Relaxed structures: F-43m GaSb(110) on Ia-3 Dy2O3(110)

6 cells of GaSb(110) on 2 of Dy2O3(110), with [1-1-1] along [001]; the film is strained by −0.1% and −0.1% in the plane and +0.2% along its normal. The learned potential PET-MAD placed the film on the substrate, for up to three pairs of terminations. DFT then relaxed up to 6 Å on each side of the interface, with the rest of the substrate held and the rest of the film rigid, and the same atoms of each slab alone.

The strained slab of F-43m GaSb(110) alone (66 Ga and 66 Sb atoms), relaxed in r2SCAN+rVV10:
132
Lattice="6.1025 8.6302 0 -12.205 8.6302 0 0 0 35.84" pbc="T T F"
Sb -0.955 3.052 6.842
Sb 3.113 4.49 6.841
Sb -7.058 7.369 6.843
Sb -2.988 8.806 6.842
Sb 1.079 10.245 6.843
Sb -5.024 14.559 6.842
Ga -3.417 3.545 7.611
Ga 0.651 4.983 7.61
Ga -9.521 7.86 7.61
Ga -5.451 9.299 7.611
Ga -1.383 10.738 7.611
Ga -7.487 15.051 7.61
Ga -0.527 1.847 9.187
Ga -6.63 6.163 9.187
Ga -2.561 7.601 9.188
Ga 1.507 9.04 9.187
Ga -8.664 11.916 9.187
Ga -4.596 13.355 9.187
Sb -4.082 5.43 9.3
Sb -0.014 6.868 9.299
Sb 4.055 8.306 9.299
Sb -10.184 9.744 9.299
Sb -6.116 11.183 9.3
Sb -2.048 12.622 9.3
Sb -1.019 3.235 11.411
Sb 3.049 4.673 11.411
Sb -7.121 7.551 11.411
Sb -3.053 8.989 11.411
Sb 1.016 10.427 11.411
Sb -5.088 14.742 11.411
Ga -3.563 3.962 11.452
Ga 0.505 5.401 11.452
Ga 4.573 6.839 11.451
Ga -9.666 8.277 11.452
Ga -5.597 9.715 11.452
Ga -1.529 11.154 11.452
Ga -0.518 1.816 13.593
Sb -4.077 5.412 13.593
Ga -6.62 6.131 13.593
Sb -0.009 6.85 13.593
Ga -2.552 7.569 13.593
Sb 4.059 8.288 13.593
Ga 1.516 9.008 13.593
Sb -10.18 9.727 13.593
Sb -6.112 11.165 13.593
Ga -8.654 11.884 13.593
Sb -2.043 12.603 13.593
Ga -4.586 13.323 13.593
Sb -1.026 3.254 15.757
Ga -3.569 3.973 15.757
Sb 3.042 4.692 15.757
Ga 0.499 5.412 15.757
Ga 4.568 6.85 15.757
Sb -7.129 7.569 15.757
Ga -9.671 8.288 15.757
Sb -3.06 9.008 15.757
Ga -5.603 9.727 15.757
Sb 1.008 10.446 15.757
Ga -1.535 11.165 15.757
Sb -5.094 14.761 15.757
Ga -0.518 1.816 17.921
Sb -4.077 5.412 17.921
Ga -6.62 6.131 17.921
Sb -0.009 6.85 17.921
Ga -2.552 7.569 17.921
Sb 4.059 8.288 17.921
Ga 1.516 9.008 17.921
Sb -10.18 9.727 17.921
Sb -6.112 11.165 17.921
Ga -8.654 11.884 17.921
Sb -2.043 12.603 17.921
Ga -4.586 13.323 17.921
Sb -1.026 3.254 20.085
Ga -3.569 3.973 20.085
Sb 3.042 4.692 20.085
Ga 0.499 5.412 20.085
Ga 4.568 6.85 20.085
Sb -7.129 7.569 20.085
Ga -9.671 8.288 20.085
Sb -3.06 9.008 20.085
Ga -5.603 9.727 20.085
Sb 1.008 10.446 20.085
Ga -1.535 11.165 20.085
Sb -5.094 14.761 20.085
Ga -0.518 1.816 22.248
Sb -4.077 5.412 22.248
Ga -6.62 6.131 22.248
Sb -0.009 6.85 22.248
Ga -2.552 7.569 22.248
Sb 4.059 8.288 22.248
Ga 1.516 9.008 22.248
Sb -10.18 9.727 22.248
Sb -6.112 11.165 22.248
Ga -8.654 11.884 22.248
Sb -2.043 12.603 22.248
Ga -4.586 13.323 22.248
Sb -1.024 3.229 24.431
Ga -3.571 3.958 24.396
Sb 3.044 4.667 24.431
Ga 0.497 5.396 24.396
Ga 4.565 6.835 24.396
Sb -7.127 7.544 24.431
Ga -9.674 8.273 24.396
Sb -3.059 8.982 24.431
Ga -5.605 9.712 24.396
Sb 1.01 10.421 24.431
Ga -1.537 11.15 24.396
Sb -5.093 14.736 24.431
Sb -4.095 5.423 26.539
Sb -0.027 6.862 26.539
Sb 4.041 8.3 26.539
Sb -10.198 9.738 26.539
Sb -6.129 11.177 26.539
Sb -2.061 12.615 26.539
Ga -0.541 1.839 26.668
Ga -6.643 6.154 26.668
Ga -2.575 7.593 26.668
Ga 1.493 9.031 26.668
Ga -8.678 11.908 26.668
Ga -4.609 13.346 26.668
Ga -3.425 3.542 28.228
Ga 0.643 4.981 28.228
Ga -9.528 7.857 28.228
Ga -5.46 9.296 28.228
Ga -1.391 10.734 28.228
Ga -7.494 15.049 28.228
Sb -0.965 3.056 29.005
Sb 3.103 4.494 29.005
Sb -7.067 7.371 29.005
Sb -2.999 8.809 29.005
Sb 1.069 10.247 29.005
Sb -5.033 14.562 29.005

The interface (80 Dy, 66 Ga, 120 O and 66 Sb atoms), relaxed in r2SCAN+rVV10:
332
Lattice="6.1025 8.6302 0 -12.205 8.6302 0 0 0 56" pbc="T T F"
O -5.233 5.131 7.344
Dy 1.732 5.115 7.304
O -3.74 7.994 7.272
O 5.414 7.994 7.272
O -7.06 9.449 7.261
O 2.094 9.449 7.261
Dy -1.32 13.746 7.304
O -8.284 13.761 7.344
O -0.434 5.513 7.469
Dy -1.75 7.255 7.523
Dy -7.833 11.553 7.506
Dy 1.32 11.553 7.506
O -3.485 14.143 7.469
Dy -4.801 15.885 7.523
O 2.042 3.065 7.593
O -1.009 11.695 7.593
O -2.672 3.267 7.657
Dy -4.907 9.812 7.683
Dy 4.247 9.812 7.683
O -5.723 11.897 7.657
Dy -4.766 6.594 8.887
Dy 4.388 6.594 8.887
O -9.911 8.537 8.891
O -0.758 8.537 8.891
O -7.12 6.392 9.017
O 2.034 6.392 9.017
Dy -1.495 4.277 9.142
Dy -4.546 12.907 9.142
O -0.49 2.267 9.176
Dy -7.655 8.612 9.207
Dy 1.499 8.612 9.207
O -3.541 10.897 9.176
O -2.559 6.322 9.295
O -5.611 14.952 9.295
O -5.421 8.723 9.543
O 3.733 8.723 9.543
Dy -10.522 10.642 9.494
Dy -1.368 10.642 9.494
O -8.19 10.804 9.533
O 0.964 10.804 9.533
O -5.09 5.603 10.933
Dy -1.329 7.393 10.908
O -8.141 14.234 10.933
Dy -4.38 16.023 10.908
O -2.567 3.245 10.957
O -0.474 5.253 11.039
O -5.618 11.875 10.957
O -3.526 13.883 11.039
Dy -1.348 1.363 11.119
Dy -7.429 5.671 11.135
Dy 1.725 5.671 11.135
Dy -4.399 9.993 11.119
O 2.048 3.466 11.205
O -1.004 12.096 11.205
O -8.321 7.826 11.278
O 0.833 7.826 11.278
O -11.358 9.418 11.295
O -2.204 9.418 11.295
Dy -4.761 3.39 11.357
Dy -7.813 12.021 11.357
Dy -1.722 4.454 12.749
O -5.25 8.624 12.67
O 3.904 8.624 12.67
Dy -4.774 13.084 12.749
O -2.324 6.708 12.759
O -5.375 15.338 12.759
O -8.427 10.47 12.901
O 0.727 10.47 12.901
Dy 1.526 2.158 12.99
Dy -4.577 6.473 12.99
Dy 4.577 6.473 12.99
Dy -1.526 10.788 12.99
O -0.727 2.476 13.078
O -3.779 11.106 13.078
O -6.83 6.237 13.221
O 2.324 6.237 13.221
Dy -7.431 8.491 13.231
Dy 1.722 8.491 13.231
O -3.904 4.321 13.31
O -6.955 12.951 13.31
Dy -1.329 0.94 14.618
Dy -4.38 9.57 14.618
O 2.199 3.51 14.693
O -0.852 5.114 14.704
O -0.852 12.14 14.693
O -3.904 13.744 14.704
O -11.208 9.486 14.782
O -2.054 9.486 14.782
Dy -1.722 7.273 14.858
O -8.679 7.698 14.935
O 0.475 7.698 14.935
Dy -7.825 11.588 14.858
Dy 1.329 11.588 14.858
Dy -4.774 15.904 14.858
O -4.048 7.374 15.013
O 5.106 7.374 15.013
O -6.577 9.716 15.023
O 2.576 9.716 15.023
Dy -7.825 5.533 15.099
Dy 1.329 5.533 15.099
O -3.779 4.233 16.407
O -6.83 12.863 16.407
O -0.997 2.112 16.496
Dy 1.329 2.297 16.486
O -4.048 10.743 16.496
Dy -1.722 10.927 16.486
O -6.577 6.612 16.639
O 2.576 6.612 16.639
Dy -1.526 4.315 16.727
Dy -7.628 8.63 16.727
Dy 1.526 8.63 16.727
Dy -4.577 12.945 16.727
O -8.679 10.648 16.815
O 0.475 10.648 16.815
O 0.727 4.397 17.047
Dy -4.38 6.334 16.968
O -2.054 6.518 16.958
O -2.324 13.028 17.047
Dy -7.431 14.964 16.968
O -5.106 15.148 16.958
Dy -4.38 3.097 18.355
O -8.679 7.545 18.43
O 0.475 7.545 18.43
O -11.208 9.887 18.441
O -2.054 9.887 18.441
Dy -7.432 11.727 18.355
O -6.577 9.563 18.519
O 2.576 9.563 18.519
Dy -1.329 1.357 18.595
Dy -7.431 5.672 18.595
Dy 1.722 5.672 18.595
Dy -4.38 9.987 18.595
O -4.048 7.774 18.672
O 5.106 7.774 18.672
O -2.199 3.516 18.75
O -5.25 5.12 18.761
Dy -10.876 7.691 18.836
Dy -1.722 7.691 18.836
O -5.25 12.146 18.75
O -8.301 13.75 18.761
O -2.236 12.937 20.127
O 0.857 4.31 20.154
Dy -7.821 8.782 20.24
Dy 1.323 8.766 20.205
O 0.668 11.013 20.167
O -8.363 11.039 20.31
O -2.342 6.187 20.395
Dy 4.572 6.463 20.443
Dy -1.539 10.786 20.448
O -5.366 14.764 20.371
Dy -4.572 6.49 20.483
O -6.81 6.812 20.544
O 2.319 6.789 20.515
Dy -10.673 10.775 20.489
O -0.705 1.969 20.649
Dy -1.31 4.19 20.655
O -9.986 8.639 20.738
Dy -4.389 12.797 20.705
O -0.887 8.613 20.764
O -3.817 10.483 20.765
Dy -7.41 5.288 22.085
Dy 1.743 5.276 22.105
O 5.227 7.869 22.073
O 2.198 9.509 22.077
O -8.187 13.766 22.184
O -5.081 5.218 22.286
O -6.936 9.433 22.314
Dy 1.339 11.616 22.269
O -2.576 3.45 22.369
Dy -1.685 7.337 22.356
O -3.909 7.752 22.438
Dy -7.835 11.62 22.415
O -0.983 11.737 22.411
Dy -4.828 15.9 22.364
O -0.539 5.42 22.534
O -5.593 11.976 22.493
O -3.485 14.048 22.482
Dy -1.724 1.224 22.552
O 2.117 3.022 22.561
Dy -4.681 9.875 22.746
O 2.05 6.635 23.693
O -9.873 8.71 23.688
O -0.757 8.72 23.671
Dy 4.292 6.747 23.849
O -0.4 2.409 23.856
O -7.044 6.519 23.88
O -5.795 14.723 23.939
Dy -1.49 4.251 24.033
Dy -4.813 6.524 24.059
Dy -7.756 8.546 24.092
Dy 1.59 8.724 24.102
O -3.405 11.029 24.071
Dy -4.53 13.005 24.079
O 3.731 8.798 24.346
Dy -1.205 10.67 24.272
O 0.985 10.915 24.254
Dy -10.584 10.594 24.415
O -8.253 10.813 24.761
O -2.661 6.064 24.886
O -5.447 8.591 24.879
Ga -1.709 6.345 26.528
Ga -7.598 11.08 26.514
Sb -5.968 4.277 26.562
Sb -6.04 17.109 26.613
Sb 0.178 4.32 26.698
Ga 4.295 6.398 26.717
Sb -0.065 8.472 26.795
Sb -6.142 8.74 26.807
Sb -6.006 13.103 26.838
Ga -1.123 2.049 27.214
Ga -7.357 6.352 27.291
Ga -1.148 10.745 27.476
Sb -3.086 6.34 28.84
Sb -9.175 10.778 28.784
Ga -10.822 8.694 28.854
Sb 2.939 10.705 28.917
Ga -4.68 4.242 28.958
Ga 1.499 4.324 29.01
Sb 3.04 6.45 29.028
Ga -4.498 8.545 28.991
Ga 1.416 8.514 29.015
Ga -4.711 12.912 29.041
Sb -3.203 15.119 29.025
Sb -3.124 10.802 29.11
Ga -7.738 10.79 31.048
Ga -1.627 2.101 31.113
Sb -0.076 4.247 31.128
Ga -1.603 6.404 31.097
Ga -7.694 6.457 31.137
Sb -6.169 8.625 31.085
Sb 6.071 8.62 31.113
Sb -0.073 12.919 31.134
Ga 4.521 6.485 31.172
Sb -0.074 8.564 31.169
Ga -1.539 10.732 31.219
Sb -6.196 12.935 31.189
Ga -4.648 4.288 33.295
Ga 1.454 4.288 33.295
Sb -3.123 6.446 33.295
Sb 2.98 6.446 33.295
Ga -10.751 8.603 33.295
Ga -4.648 8.603 33.295
Ga 1.454 8.603 33.295
Sb -9.225 10.761 33.295
Sb -3.123 10.761 33.295
Sb 2.98 10.761 33.295
Ga -4.648 12.918 33.295
Sb -3.123 15.076 33.295
Ga -1.597 2.131 35.459
Sb -0.071 4.288 35.459
Ga -7.699 6.446 35.459
Ga -1.597 6.446 35.459
Ga 4.505 6.446 35.459
Sb -6.174 8.603 35.459
Sb -0.071 8.603 35.459
Sb 6.031 8.603 35.459
Ga -7.699 10.761 35.459
Ga -1.597 10.761 35.459
Sb -6.174 12.918 35.459
Sb -0.071 12.918 35.459
Ga -4.648 4.288 37.623
Ga 1.454 4.288 37.623
Sb -3.123 6.446 37.623
Sb 2.98 6.446 37.623
Ga -10.751 8.603 37.623
Ga -4.648 8.603 37.623
Ga 1.454 8.603 37.623
Sb -9.225 10.761 37.623
Sb -3.123 10.761 37.623
Sb 2.98 10.761 37.623
Ga -4.648 12.918 37.623
Sb -3.123 15.076 37.623
Ga -1.597 2.131 39.787
Sb -0.071 4.288 39.787
Ga -7.699 6.446 39.787
Ga -1.597 6.446 39.787
Ga 4.505 6.446 39.787
Sb -6.174 8.603 39.787
Sb -0.071 8.603 39.787
Sb 6.031 8.603 39.787
Ga -7.699 10.761 39.787
Ga -1.597 10.761 39.787
Sb -6.174 12.918 39.787
Sb -0.071 12.918 39.787
Ga -4.648 4.288 41.95
Ga 1.454 4.288 41.95
Sb -3.123 6.446 41.95
Sb 2.98 6.446 41.95
Ga -10.751 8.603 41.95
Ga -4.648 8.603 41.95
Ga 1.454 8.603 41.95
Sb -9.225 10.761 41.95
Sb -3.123 10.761 41.95
Sb 2.98 10.761 41.95
Ga -4.648 12.918 41.95
Sb -3.123 15.076 41.95
Ga -1.584 2.138 44.098
Sb -0.047 4.295 44.133
Ga -7.686 6.453 44.098
Ga -1.584 6.453 44.098
Ga 4.519 6.453 44.098
Sb -6.149 8.61 44.133
Sb -0.047 8.61 44.133
Sb 6.055 8.61 44.133
Ga -7.686 10.768 44.098
Ga -1.584 10.768 44.098
Sb -6.15 12.925 44.133
Sb -0.047 12.925 44.133
Sb -3.14 6.459 46.241
Sb 2.963 6.459 46.241
Sb -9.242 10.774 46.241
Sb -3.14 10.774 46.241
Sb 2.963 10.774 46.241
Sb -3.14 15.089 46.241
Ga -4.678 4.303 46.37
Ga 1.424 4.303 46.37
Ga -10.781 8.618 46.37
Ga -4.678 8.618 46.37
Ga 1.424 8.618 46.37
Ga -4.678 12.933 46.37
Ga -1.143 2.139 47.93
Ga -7.246 6.454 47.93
Ga -1.143 6.454 47.93
Ga -7.246 10.769 47.93
Ga -1.143 10.769 47.93
Ga -7.246 15.085 47.93
Sb -5.966 4.297 48.707
Sb 0.136 4.297 48.707
Sb -12.069 8.612 48.707
Sb -5.966 8.612 48.707
Sb 0.136 8.612 48.707
Sb -5.966 12.927 48.707
